Relaxed structures: I4/mmm Ba2ZrO4(110) on C2/c Nb2O5(100)

2 cells of Ba2ZrO4(110) on 3 of Nb2O5(100), with [1-1-1] along [011]; the film is strained by +2.6% and −0.6% in the plane and −0.6% along its normal. The learned potential PET-MAD placed the film on the substrate, for up to three pairs of terminations. DFT then relaxed up to 6 Å on each side of the interface, with the rest of the substrate held and the rest of the film rigid, and the same atoms of each slab alone.

The strained slab of I4/mmm Ba2ZrO4(110) alone (28 Ba, 56 O and 14 Zr atoms), relaxed in r2SCAN+rVV10:
98
Lattice="4.868 5.5447 0 -9.7361 5.5447 0 0 0 33.6" pbc="T T F"
O 0.287 1.479 6.912
O -2.146 7.024 6.912
O -2.408 2.625 7.973
Zr -0.374 2.985 7.961
O -6.053 4.262 7.956
O 1.249 4.262 7.957
Ba -3.496 5.054 7.991
Ba 3.806 5.054 7.991
Ba -7.103 6.72 7.995
Ba 0.2 6.72 7.995
O -4.842 8.17 7.973
Zr -2.808 8.53 7.961
O -1.156 4.764 9.347
O -3.59 10.309 9.347
O 0.069 2.005 9.62
O -2.365 7.55 9.62
Ba -2.285 2.473 10.931
Ba -6.031 4.087 10.93
Ba 1.271 4.087 10.93
O -3.649 5.176 10.874
O 3.653 5.175 10.874
Zr -9.005 6.006 10.9
Zr -1.702 6.006 10.9
O -7.075 6.877 10.887
O 0.228 6.877 10.887
Ba -4.719 8.018 10.931
O 0.109 1.874 12.391
O -1.109 4.648 12.39
O -2.325 7.419 12.391
O -3.543 10.192 12.39
O -2.429 2.401 13.859
Zr -0.501 3.262 13.86
O -5.874 4.121 13.861
O 1.428 4.121 13.861
Ba -3.512 5.224 13.861
Ba 3.79 5.224 13.861
Ba -7.225 6.846 13.861
Ba 0.077 6.846 13.861
O -4.863 7.946 13.859
Zr -2.935 8.806 13.86
O 0.107 1.875 15.33
O -1.108 4.647 15.331
O -2.326 7.42 15.33
O -3.542 10.192 15.331
Ba -2.295 2.451 16.8
Ba -6.008 4.074 16.8
Ba 1.294 4.074 16.8
O -3.646 5.174 16.798
O 3.656 5.174 16.798
Zr -9.02 6.034 16.799
Zr -1.718 6.034 16.799
O -7.091 6.894 16.8
O 0.211 6.894 16.8
Ba -4.729 7.996 16.8
O 0.109 1.874 18.27
O -1.109 4.648 18.269
O -2.325 7.419 18.27
O -3.543 10.192 18.269
O -2.429 2.401 19.738
Zr -0.501 3.262 19.738
O -5.874 4.121 19.74
O 1.428 4.121 19.74
Ba -3.512 5.224 19.739
Ba 3.79 5.224 19.739
Ba -7.225 6.846 19.74
Ba 0.077 6.846 19.74
O -4.863 7.946 19.738
Zr -2.935 8.806 19.738
O 0.107 1.875 21.208
O -1.108 4.647 21.209
O -2.326 7.42 21.208
O -3.542 10.192 21.209
Ba -2.287 2.469 22.671
Ba -6.024 4.088 22.674
Ba 1.278 4.088 22.674
O -3.656 5.174 22.726
O 3.646 5.174 22.726
Zr -9.004 6.006 22.705
Zr -1.702 6.006 22.705
O -7.071 6.883 22.716
O 0.231 6.883 22.716
Ba -4.721 8.013 22.671
O 0.064 2.013 23.976
O -2.37 7.558 23.976
O -1.159 4.77 24.258
O -3.593 10.315 24.258
Ba -3.495 5.032 25.612
Ba 3.807 5.032 25.612
Ba -7.085 6.706 25.614
Ba 0.217 6.706 25.614
O -2.405 2.621 25.652
Zr -0.368 2.968 25.652
O -6.054 4.259 25.67
O 1.248 4.259 25.67
O -4.839 8.166 25.652
Zr -2.802 8.512 25.652
O 0.295 1.454 26.686
O -2.139 6.999 26.686
